Relaxed structures: Fm-3m PbSe(110) on I-42d CuInTe2(110)

2 cells of PbSe(110) on 1 of CuInTe2(110), with [1-12] along [1-11]; the film is strained by +1.0% and +0.9% in the plane and −0.8% along its normal. The learned potential PET-MAD placed the film on the substrate, for up to three pairs of terminations. DFT then relaxed up to 6 Å on each side of the interface, with the rest of the substrate held and the rest of the film rigid, and the same atoms of each slab alone.

The interface (11 Cu, 11 In, 22 Pb, 22 Se and 22 Te atoms), relaxed in r2SCAN+rVV10:
88
Lattice="7.5997 0 0 -2.5272 7.1672 0 0 0 60.48" pbc="T T F"
Te 2.294 6.181 7.262
Te -0.016 2.795 7.372
In 7.072 0.182 8.196
Cu 2.158 3.858 8.182
Cu 1.48 7.069 9.526
Te 3.759 2.514 9.59
In -1.269 3.646 9.721
Te -1.065 6.421 9.891
Te 2.629 6.36 11.741
In 2.54 3.551 11.896
Cu -2.525 7.165 11.878
Te -0.084 2.565 12.045
Te -1.348 6.149 13.939
In 3.8 0 14.09
Cu -1.264 3.584 14.09
Te 3.889 2.81 14.24
Te 0.089 2.81 16.135
In 0 0 16.285
Cu 2.536 3.584 16.285
Te 2.452 6.149 16.435
Te 3.715 2.565 18.33
Cu 3.8 0 18.48
In -1.264 3.584 18.48
Te -1.174 6.394 18.63
Te 2.625 6.394 20.525
Cu 0 0 20.675
In 2.536 3.584 20.675
Te -0.084 2.565 20.825
Te -1.348 6.149 22.72
In 3.8 0 22.87
Cu -1.264 3.584 22.87
Te 3.889 2.81 23.02
Te 0.113 2.797 24.877
Cu 2.55 3.596 25.059
In -2.522 7.152 25.085
Te 2.445 6.154 25.221
Te 3.785 2.529 27.036
In -1.222 3.612 27.193
Cu 1.256 7.133 27.264
Te -1.203 6.401 27.457
In 2.708 3.629 29.346
Te 2.488 6.416 29.383
Te 0.028 2.605 29.474
Cu 5.003 7.118 29.5
Se 3.363 3.007 31.793
Pb 0.618 5.015 31.845
Se -1.775 6.63 31.762
Pb 5.769 1.239 31.898
Pb 1.92 1.269 33.842
Pb 4.547 4.909 33.827
Se -0.496 3.065 33.906
Se 2.025 6.625 33.916
Pb 5.774 1.314 36.108
Se 3.296 3.051 36.081
Pb 0.737 4.849 36.104
Se -1.763 6.639 36.06
Pb 2.017 1.269 38.197
Se -0.514 3.061 38.197
Pb 4.554 4.853 38.197
Se 2.022 6.645 38.197
Pb 5.817 1.269 40.352
Se 3.286 3.061 40.352
Pb 0.754 4.853 40.352
Se -1.778 6.645 40.352
Pb 2.017 1.269 42.507
Se -0.514 3.061 42.507
Pb 4.554 4.853 42.507
Se 2.022 6.645 42.507
Pb 5.817 1.269 44.662
Se 3.286 3.061 44.662
Pb 0.754 4.853 44.662
Se -1.778 6.645 44.662
Pb 2.017 1.269 46.817
Se -0.514 3.061 46.817
Pb 4.554 4.853 46.817
Se 2.022 6.645 46.817
Pb 5.74 1.326 48.885
Se 3.362 3.006 48.878
Pb 0.676 4.91 48.885
Se -1.702 6.589 48.878
Pb 1.998 1.283 51.266
Se -0.525 3.065 51.251
Pb 4.535 4.867 51.266
Se 2.011 6.649 51.251
Pb 5.632 1.4 53.155
Se 3.362 3.006 53.191
Pb 0.569 4.984 53.155
Se -1.701 6.59 53.191

The strained slab of Fm-3m PbSe(110) alone (22 Pb and 22 Se atoms), relaxed in r2SCAN+rVV10:
44
Lattice="7.5997 0 0 -2.5272 7.1672 0 0 0 34.56" pbc="T T F"
Se 3.32 3.041 6.618
Se -1.743 6.623 6.616
Pb 5.6 1.426 6.665
Pb 0.538 5.009 6.666
Pb 1.957 1.314 8.532
Pb 4.494 4.899 8.532
Se -0.532 3.076 8.555
Se 2.005 6.66 8.555
Pb 5.706 1.352 10.925
Se 3.313 3.045 10.919
Pb 0.642 4.936 10.924
Se -1.75 6.628 10.919
Pb 1.998 1.286 12.977
Se -0.533 3.078 12.977
Pb 4.535 4.87 12.977
Se 2.003 6.662 12.977
Pb 5.798 1.286 15.132
Se 3.267 3.078 15.132
Pb 0.735 4.87 15.132
Se -1.797 6.662 15.132
Pb 1.998 1.286 17.287
Se -0.533 3.078 17.287
Pb 4.535 4.87 17.287
Se 2.003 6.662 17.287
Pb 5.798 1.286 19.442
Se 3.267 3.078 19.442
Pb 0.735 4.87 19.442
Se -1.797 6.662 19.442
Pb 1.998 1.286 21.596
Se -0.533 3.078 21.596
Pb 4.535 4.87 21.596
Se 2.003 6.662 21.596
Pb 5.721 1.343 23.665
Se 3.343 3.023 23.658
Pb 0.657 4.927 23.665
Se -1.721 6.606 23.658
Pb 1.979 1.3 26.045
Se -0.544 3.082 26.031
Pb 4.516 4.884 26.045
Se 1.992 6.666 26.031
Pb 5.613 1.417 27.935
Pb 0.55 5.001 27.935
Se 3.343 3.023 27.971
Se -1.72 6.607 27.971
